Relaxed structures from a DFT study of interstitial W in YAl3N4 (Cm)

They can include metastable forms and reference structures, such as a clean host or a free molecule. Learned potentials proposed many of the starting structures, and made any amorphous part.

A periodic cell (Al27N36WY9, charge +4), relaxed in DD-RSH-CAM:
73
Lattice="0 -9.8123 0 9.1326 0 5.0285 -8.6343 -4.9061 5.0669" pbc="T T T"
N -0.137 -1.638 1.225
N 0.135 -8.136 1.429
N 0.141 -4.949 1.439
Al 1.923 -8.22 1.977
Al 1.931 -4.861 1.983
Al 1.54 -1.636 1.982
Al -1.393 -11.45 2.537
Al -1.325 -8.21 2.513
Al -3.443 -6.545 2.536
Al -1.325 -4.88 2.516
N 5.017 -8.135 3.403
N -1.726 -6.545 3.443
N 5.013 -4.947 3.404
N -1.215 -9.807 3.497
N -1.214 -3.281 3.499
N 5.037 -1.635 3.482
N 1.265 -1.634 3.846
N -4.629 -9.8 3.896
N 1.464 -8.256 3.897
N -4.765 -6.543 3.885
N 1.482 -4.824 3.905
N -4.628 -3.284 3.899
Al -5.639 -8.245 4.227
Al -5.638 -4.841 4.224
Al -5.464 -11.448 4.392
Al 0.408 -9.862 4.456
Al 0.411 -3.223 4.457
Al 6.521 -8.028 4.592
W 1.08 -6.538 4.623
Al 6.524 -5.054 4.587
Al 6.572 -1.635 4.739
Y 3.265 -1.647 4.839
Y 3.541 -8.211 5.021
Y -8.514 -14.643 5.096
Y -8.434 -11.445 5.104
Y -2.734 -9.7 5.061
Y -8.516 -8.259 5.099
Y 3.568 -4.899 5.051
Y -2.733 -3.381 5.064
Al -1.53 -6.541 5.337
N 2.567 -6.554 5.91
Y -4.367 -6.54 6.142
N -6.118 -8.091 6.214
N -6.123 -4.991 6.211
N -2.469 -11.446 6.286
N 3.413 -9.888 6.266
N -2.31 -7.949 6.295
N -2.31 -5.133 6.294
N 3.416 -3.208 6.273
N 0.194 -9.858 6.434
N 0.193 -3.226 6.435
N -5.744 -11.448 6.491
N 6.017 -8.175 6.486
N 6.013 -4.911 6.483
N 0.099 -6.543 6.556
N 6.058 -1.636 6.571
Al -0.788 -11.448 7.081
Al 5.07 -9.856 7.106
Al -0.551 -8.261 7.136
Al -0.55 -4.824 7.137
Al 5.072 -3.226 7.111
Al -3.893 -11.448 7.446
Al 1.935 -9.889 7.368
Al 1.933 -3.202 7.369
Al 1.808 -6.548 7.509
Al -2.976 -8.218 7.985
Al -2.974 -4.865 7.986
N 1.887 -8.233 8.309
N 1.888 -4.861 8.303
N 2.064 -11.452 8.422
N -1.368 -14.665 8.989
N -1.192 -11.447 9.021
N -1.368 -8.231 8.988

A periodic cell (Al27N36WY9, charge -2), relaxed in DD-RSH-CAM:
73
Lattice="0 -9.8123 0 9.1326 0 5.0285 -8.6343 -4.9061 5.0669" pbc="T T T"
Y 0.002 -9.81 0.107
N 0.32 -8.165 1.416
N 0.058 -4.962 1.366
N 0.171 -1.665 1.424
N 2.704 -6.502 1.494
N 2.663 -3.286 1.475
Al 1.785 -4.921 2.107
Al 1.987 -8.171 2.168
Al 1.869 -1.642 2.16
N -3.121 -8.371 2.28
Al -4.123 -6.567 2.443
N -3.109 -4.956 2.423
Al -4.158 -3.337 2.485
N -3.129 -11.514 2.675
Al -1.197 -11.451 2.679
Al -0.971 -8.259 2.691
Al -1.225 -4.941 2.708
N 4.606 -8.091 3.013
N 4.611 -4.85 3.137
N 4.678 -1.621 3.057
N -0.848 -9.844 3.637
N -0.94 -6.618 3.604
N -0.905 -3.298 3.592
Al 6.324 -7.87 3.7
Al 6.363 -1.572 3.913
N 1.53 -4.924 4.018
N 1.602 -8.179 4.061
N 1.594 -1.653 4.054
N -4.903 -13.115 4.233
N -4.951 -9.846 4.243
N -4.792 -6.626 4.215
Al 0.669 -6.558 4.528
Al 0.663 -3.274 4.532
Al 0.724 -9.82 4.578
Al -5.738 -8.202 4.622
Al -5.646 -4.962 4.611
Al -5.773 -11.493 4.663
Y -2.738 -9.808 4.729
Y -2.722 -3.224 4.825
Y -2.669 -6.58 4.958
Y 3.491 -4.952 5.049
Y 3.619 -8.275 5.111
Y 8.799 -6.611 5.091
Y 8.917 -3.274 5.1
Y 3.597 -1.643 5.064
W 6.414 -9.313 5.667
N -2.534 -11.364 6.184
N -2.482 -4.883 6.206
N -2.495 -8.315 6.324
N 3.464 -6.602 6.448
N 0.25 -6.478 6.439
N 3.457 -3.302 6.436
N 0.254 -3.247 6.45
N 3.216 -9.917 6.509
N 0.222 -9.762 6.46
N -5.885 -4.942 6.538
Al -0.702 -11.414 6.822
Al -0.651 -8.073 6.904
Al -0.754 -4.84 6.947
Al -4.171 -11.377 7.198
Al -4.206 -8.136 7.24
Al -4.075 -4.877 7.24
Al 4.739 -10.075 7.527
Al 1.922 -6.562 7.534
Al 1.784 -9.844 7.615
Al 1.927 -3.277 7.556
Al -2.224 -9.623 8.128
N -1.368 -11.2 8.542
N 1.943 -4.945 8.495
N 1.793 -11.499 8.613
N 1.831 -8.166 8.568
N -1.332 -8.084 8.665
N -1.424 -4.754 8.724

A periodic cell (Al27N36WY9, charge -3, net moment 1 μB), relaxed in DD-RSH-CAM:
73
Lattice="0 -9.8123 0 9.1326 0 5.0285 -8.6343 -4.9061 5.0669" pbc="T T T"
N 0.104 -4.948 1.352
N 0.188 -1.643 1.43
N -0.292 -8.297 1.468
Al 1.766 -4.945 2.212
Al 1.738 -1.705 2.438
Al -1.366 -11.44 2.547
N 2.738 -9.793 2.525
Al -1.376 -4.933 2.521
N 2.825 -3.33 2.526
Al 1.145 -8.39 2.591
Al -1.645 -8.207 2.664
Al 4.746 -3.28 2.683
Al 4.892 -0.006 2.693
N -1.311 -3.306 3.478
N -4.552 -12.854 3.634
N -4.679 -9.721 3.613
N -1.472 -6.521 3.6
N -4.647 -6.422 3.58
N 5.068 -4.943 3.554
N 5.023 -1.642 3.567
N -1.522 -9.877 3.661
N 5.103 -8.245 3.656
Al -5.482 -8.059 3.87
Al -5.575 -11.323 3.974
N 1.062 -5.024 4.048
Al -5.444 -4.717 4.07
N 0.987 -11.457 4.191
N 0.814 -8.24 4.341
Y 3.102 -8.148 4.636
Al 6.593 -4.836 4.611
Al 0.26 -3.338 4.552
Al 6.583 -1.617 4.554
Al 0.066 -9.891 4.732
Al 6.641 -8.287 4.714
Al 0.126 -6.543 4.66
Y 3.197 -4.836 4.736
Y 3.166 -1.582 4.77
Y -2.815 -13.127 5.133
Y -8.361 -8.176 5.071
Y -8.239 -4.896 5.117
Y -8.318 -11.586 5.172
Y -3.128 -9.904 5.246
Y -3.06 -6.509 5.159
N -5.917 -11.155 5.882
N 3.332 -9.745 6.102
N 3.337 -6.523 6.051
N 3.414 -3.23 6.135
W -5.585 -12.983 6.302
N -2.281 -11.499 6.417
N -2.584 -8.2 6.42
N 6.132 -1.58 6.43
N 5.984 -8.153 6.508
N -2.423 -4.94 6.482
N 6.105 -4.862 6.454
N 0.148 -3.332 6.514
N 0.055 -9.792 6.631
N 0.055 -6.536 6.587
Al 5.037 -9.781 6.885
Al 5.035 -6.477 6.851
Al 5.129 -3.181 6.905
Al -0.59 -11.486 7.176
Al -0.854 -8.164 7.175
Al 1.884 -6.49 7.236
Al -0.744 -4.916 7.225
Al 1.856 -9.74 7.25
Al 1.92 -3.262 7.262
Al -3.065 -11.522 8.032
N 1.884 -11.396 8.177
N 1.958 -8.112 8.208
N 2.023 -4.875 8.199
N -1.281 -11.482 9.065
N -1.183 -8.156 9.088
N -1.105 -4.932 9.124

A periodic cell (Al27N36WY9, charge -4), relaxed in DD-RSH-CAM:
73
Lattice="0 -9.8123 0 9.1326 0 5.0285 -8.6343 -4.9061 5.0669" pbc="T T T"
N -0.23 -7.951 1.401
N 0.196 -4.849 1.391
N 0.203 -1.529 1.392
Al 1.32 -7.742 2.375
N 2.781 -3.238 2.398
Al 1.764 -1.603 2.394
Al -1.347 -11.42 2.485
N 3.025 -9.926 2.523
Al -1.366 -4.888 2.502
Al 1.703 -4.817 2.475
Al -1.566 -8.131 2.579
Al 4.691 -6.575 2.613
N 2.731 -6.439 2.743
Al 4.691 -3.281 2.676
Al -5.463 -8.319 3.222
N -1.348 -3.227 3.444
N -1.46 -9.814 3.517
N -4.677 -6.705 3.511
N 4.981 -4.914 3.542
N -4.67 -9.929 3.596
N 5.065 -8.152 3.614
N -1.516 -6.465 3.584
N -4.604 -3.478 3.614
N 5.067 -1.669 3.588
Al -5.625 -5.081 3.811
Al -5.566 -11.677 4.074
N 0.852 -8.125 4.133
N 1.024 -11.382 4.157
N 0.942 -4.867 4.213
Al 6.54 -4.922 4.492
Al 6.613 -1.645 4.54
Al 0.121 -9.787 4.572
Y 3.091 -8.218 4.563
Al 6.612 -8.165 4.586
Al 0.066 -6.487 4.646
Al 0.184 -3.213 4.592
Y 3.152 -4.993 4.789
Y 3.211 -1.625 4.769
Y -8.337 -11.388 5.006
Y -8.202 -14.52 5.135
Y -2.883 -13.097 5.143
Y -3.027 -9.858 5.087
Y -8.359 -8.094 5.072
Y -3.132 -6.472 5.135
W -5.581 -13.716 6.004
N 3.325 -6.683 6.112
N 3.392 -3.286 6.109
N 3.349 -9.75 6.151
N -2.543 -11.419 6.442
N -2.678 -8.169 6.377
N -2.411 -4.931 6.448
N 6.114 -4.948 6.391
N 6.131 -1.693 6.423
N 0.014 -13.047 6.517
N -0.043 -9.803 6.504
N 6.018 -8.232 6.463
N -0.039 -6.605 6.538
Al 5.117 -9.937 6.844
Al 5.1 -6.572 6.792
Al 5.105 -3.34 6.891
Al -0.944 -8.192 7.138
Al -0.865 -11.448 7.173
Al 1.753 -9.887 7.177
Al 1.742 -6.628 7.16
Al -0.74 -4.908 7.216
Al 1.833 -3.296 7.19
Al -3.639 -14.709 7.807
N 1.833 -4.999 8.009
N 1.948 -11.478 8.101
N 1.88 -8.259 8.175
N -1.182 -11.43 9.057
N -1.169 -8.199 9.064
N -1.157 -4.901 9.103

A periodic cell (Al27N36WY9, charge +3, net moment 3 μB), relaxed in HSE06:
73
Lattice="0 -9.8123 0 9.1326 0 5.0285 -8.6343 -4.9061 5.0669" pbc="T T T"
Y 0.118 -3.211 0.094
N -0.594 -8.398 1.037
N 2.308 -9.73 1.318
N 0.032 -4.858 1.365
N 0.123 -1.45 1.436
W 2.729 -7.776 2.062
Al 1.764 -4.805 2.076
Al 1.932 -1.689 2.083
Al 0.532 -9.389 2.219
Al -1.388 -4.863 2.533
Al -1.395 -1.643 2.509
Al -1.628 -8.089 2.555
N 4.559 -8.166 3.105
N -1.061 -9.728 3.459
N -1.235 -6.538 3.478
N 4.943 -4.877 3.537
N -1.29 -3.224 3.535
N 4.828 -1.661 3.462
N 1.335 -8.305 3.748
N 1.306 -11.411 3.94
N 1.257 -4.896 3.916
N -4.719 -13.048 3.955
N -4.591 -9.775 3.956
N 7.004 -9.79 3.955
N 7.192 -6.574 4.033
N -4.693 -6.465 4.004
Al -5.57 -11.371 4.254
Al 0.43 -6.574 4.37
Al -5.646 -4.855 4.441
Al 0.386 -3.24 4.442
Al -5.5 -8.15 4.466
Al 6.335 -1.722 4.617
Al 0.478 -9.841 4.683
Al 6.464 -4.804 4.672
Y 3.244 -4.9 4.927
Y 3.341 -8.176 4.978
Al 6.849 -8.199 5.022
Y 3.257 -1.618 4.995
Y -2.648 -9.839 5.082
Y -2.761 -6.524 5.088
Y -2.836 -13.037 5.16
Y -8.429 -11.473 5.175
N -6.166 -11.185 6.082
N 3.348 -9.797 6.34
N 3.372 -6.519 6.284
N -2.337 -4.9 6.341
N 3.433 -3.271 6.291
N -2.256 -11.423 6.418
N -2.501 -8.19 6.395
N 0.204 -6.588 6.438
N 0.262 -3.26 6.433
N -5.809 -8.168 6.544
N 6.028 -11.423 6.572
N 0.183 -9.751 6.554
N 5.852 -8.124 6.65
N 6.04 -4.875 6.594
Al -0.607 -4.898 6.858
Al -0.569 -11.459 7.143
Al 5 -9.8 7.147
Al -0.808 -8.143 7.172
Al 4.975 -6.449 7.176
Al 5.058 -3.268 7.152
Al 1.938 -6.566 7.403
Al 1.964 -3.258 7.387
Al 1.901 -9.744 7.473
Al -3.918 -8.204 7.566
Al -3.197 -4.887 7.929
Al -3.114 -11.456 8.001
N 1.902 -11.425 8.342
N 1.989 -4.892 8.318
N 2.013 -8.139 8.495
N -1.279 -8.113 9.095
Y 0.422 -5.102 9.755
